Ag2CdSnTe4 (I-42m)

Ag2CdSnTe4 was modelled from Ag2CdSiTe4 (I-42m; itself a constructed crystal) by replacing Si by Sn.

How was it computed?
r2SCAN: meta-GGA DFT (our DFT code), gave the structure
HSE06: hybrid DFT (our DFT code), at the r2SCAN geometry

Computing times, on virtual CPUs of a shared AMD EPYC server
Method | k-points | One run
r2SCAN (our DFT code) | 6×6×6 | 2.1 min on 1 CPU
revTPSS (VASP) | 6×6×6 | not given
HSE06 (our DFT code) | 3×3×3 | 53 s on 2 CPUs
r2SCAN0 (our DFT code) | 3×3×3 | 1.8 min on 2 CPUs
One run is the wall time to compute the 8-atom cell from scratch, at fixed geometry with those k-points, plus any analysis of its bands, orbitals and charges, which differs between methods.

Spin-orbit coupling is left out of the properties listed below, though the crystal holds Te. For the thermal conductivity, force constants were fitted to randomly displaced supercells, with k-meshes of their own, for the phonons' Boltzmann equation with three-phonon, four-phonon and isotope scattering. The crystal is perfect, ordered and at its 0 K volume, and conduction and scattering by electrons are left out. With r2SCAN or PBEsol, half of about 90 measured crystals came within a fifth and nine in ten within a factor of 2, not counting the softest and most anharmonic, for which no value is given. Heat that tunnels between modes is added, by Wigner's formula. Where a gap was too narrow for Born charges, long-range dipole forces are left out, which in tests changed a value by up to about 10%.

Where are the atoms?
The crystal is tetragonal (I-42m). Its primitive cell in POSCAR format:
Ag2CdSnTe4
1.0
-3.2288 3.2288 6.5154
3.2288 -3.2288 6.5154
3.2288 3.2288 -6.5154
Sn Ag Cd Te
1 2 1 4
Direct
0.5 0.5 0
0.25 0.75 0.5
0.75 0.25 0.5
0 0 0
0.1264 0.6169 0
0.3831 0.3831 0.5095
0.6169 0.1264 0
0.8736 0.8736 0.4905

What does the calculation predict?
Property | r2SCAN | HSE06
Band gap (eV) | 0.15 | 0.57
Formation energy (eV/atom) | −0.268 | n/a
Volume per atom (Å³) | 33.96 | n/a
Mean lattice thermal conductivity at 300 K (W/(m K)) | 1.53 | n/a

The r2SCAN gap is so narrow that the bands may be crossed or inverted. r2SCAN0 typically makes a semiconductor's gap 0.7 eV too wide. The hybrid r2SCAN0 in our DFT code disagrees on the band gap, giving 1.37 eV. The machine-learned potential PET-OMAD-S+D3(BJ) disagrees on the formation energy, giving −0.041 eV/atom.

What is known of its stability?
At 0 K, r2SCAN finds no imaginary vibration at the zone centre, though the machine-learned potential PET-OMAD-S+D3(BJ) finds a vibration that is very soft or unstable.